Relaxed structures: La0.5Bi0.5ScO3/CaSnO3 on GdScO3(001)

Each layer is strained to the substrate's lattice, and an alloy is one ordered cell. In a superlattice, the layers' middles were held while the interfaces relaxed.

A superlattice of the two layers (Bi6Ca11La7O72Sc13Sn11), relaxed in r2SCAN:
120
Lattice="5.601 0 0 0 5.601 0 0 0 48.5032" pbc="T T T"
Sc 2.828 2.777 0.049
Sn 5.589 5.561 0.012
O 3.893 1.038 0.332
O 4.544 3.86 0.353
O 0.586 0.221 1.97
Ca 5.565 2.539 1.985
O 2.247 2.998 1.996
Ca 2.865 5.321 1.976
O 3.93 1.133 3.513
O 4.489 3.938 3.512
Sn 2.801 2.805 3.946
Sn 0.004 0.006 3.952
O 1.12 1.672 4.385
O 1.681 4.48 4.386
Ca 2.736 0.275 5.921
O 3.379 2.594 5.92
Ca 0.066 3.075 5.92
O 5.022 5.393 5.925
O 1.119 1.673 7.471
O 1.682 4.473 7.471
Sn 0 0 7.895
Sn 2.8 2.8 7.895
O 3.919 1.128 8.319
O 4.482 3.928 8.319
O 0.574 0.209 9.868
Ca 5.538 2.53 9.868
O 2.226 3.01 9.868
Ca 2.864 5.331 9.868
O 3.919 1.128 11.418
O 4.482 3.928 11.418
Sn 0 0 11.842
Sn 2.8 2.8 11.842
O 1.119 1.673 12.266
O 1.682 4.473 12.266
Ca 2.737 0.27 13.816
O 3.375 2.591 13.816
Ca 0.063 3.071 13.816
O 5.027 5.392 13.816
O 1.118 1.673 15.362
O 1.686 4.478 15.375
Sn 0 0.001 15.787
Sn 2.799 2.798 15.786
O 3.922 1.13 16.216
O 4.483 3.927 16.201
Ca 2.861 5.321 17.746
O 0.574 0.22 17.763
Ca 5.534 2.535 17.751
O 2.215 2.996 17.758
O 4.446 3.952 19.248
O 3.904 1.115 19.323
Sn 2.805 2.798 19.728
Sn 5.586 5.589 19.728
O 1.662 4.457 20.129
O 1.124 1.66 20.198
O 3.352 2.698 21.705
O 5.111 5.383 21.715
La 2.745 0.229 21.842
Ca 0.066 3.048 21.85
O 1.143 1.666 23.323
O 1.707 4.498 23.445
Sc 0.021 0.027 23.803
Sc 2.783 2.797 23.773
O 3.857 1.058 24.086
O 4.51 3.894 24.249
O 0.501 0.159 25.847
Bi 5.559 2.646 25.807
O 2.211 2.928 25.842
La 2.854 5.389 25.844
O 4.5 3.902 27.375
O 3.855 1.067 27.564
Sc 0 0.005 27.9
Sc 2.807 2.801 27.899
O 1.736 4.522 28.24
O 1.112 1.695 28.413
La 2.751 0.216 29.955
O 3.408 2.689 29.958
Bi 0.063 2.986 29.952
O 5.095 5.426 29.958
O 1.105 1.699 31.504
O 1.738 4.526 31.675
Sc 0 0 32.015
Sc 2.8 2.8 32.015
O 3.863 1.075 32.356
O 4.496 3.902 32.527
O 0.507 0.175 34.076
Bi 5.544 2.617 34.076
O 2.197 2.915 34.076
La 2.851 5.387 34.076
O 4.496 3.902 35.626
O 3.863 1.075 35.797
Sc 0 0 36.137
Sc 2.8 2.8 36.137
O 1.738 4.526 36.478
O 1.105 1.699 36.649
La 2.75 0.214 38.198
O 3.404 2.686 38.198
Bi 0.057 2.984 38.198
O 5.094 5.426 38.198
O 1.106 1.697 39.748
O 1.739 4.525 39.922
Sc 2.801 2.798 40.258
Sc 0 5.6 40.255
O 3.867 1.075 40.601
O 4.497 3.902 40.776
O 0.504 0.171 42.32
Bi 5.543 2.617 42.322
O 2.197 2.906 42.318
La 2.853 5.38 42.319
O 4.496 3.897 43.881
O 3.864 1.063 44.046
Sc 2.794 2.79 44.382
Sc 0.011 5.595 44.362
O 1.744 4.526 44.697
O 1.108 1.684 44.896
La 2.743 0.206 46.41
O 3.378 2.654 46.435
Bi 0.028 2.96 46.476
O 5.113 5.44 46.454
O 1.093 1.637 48.011
O 1.669 4.463 48.078
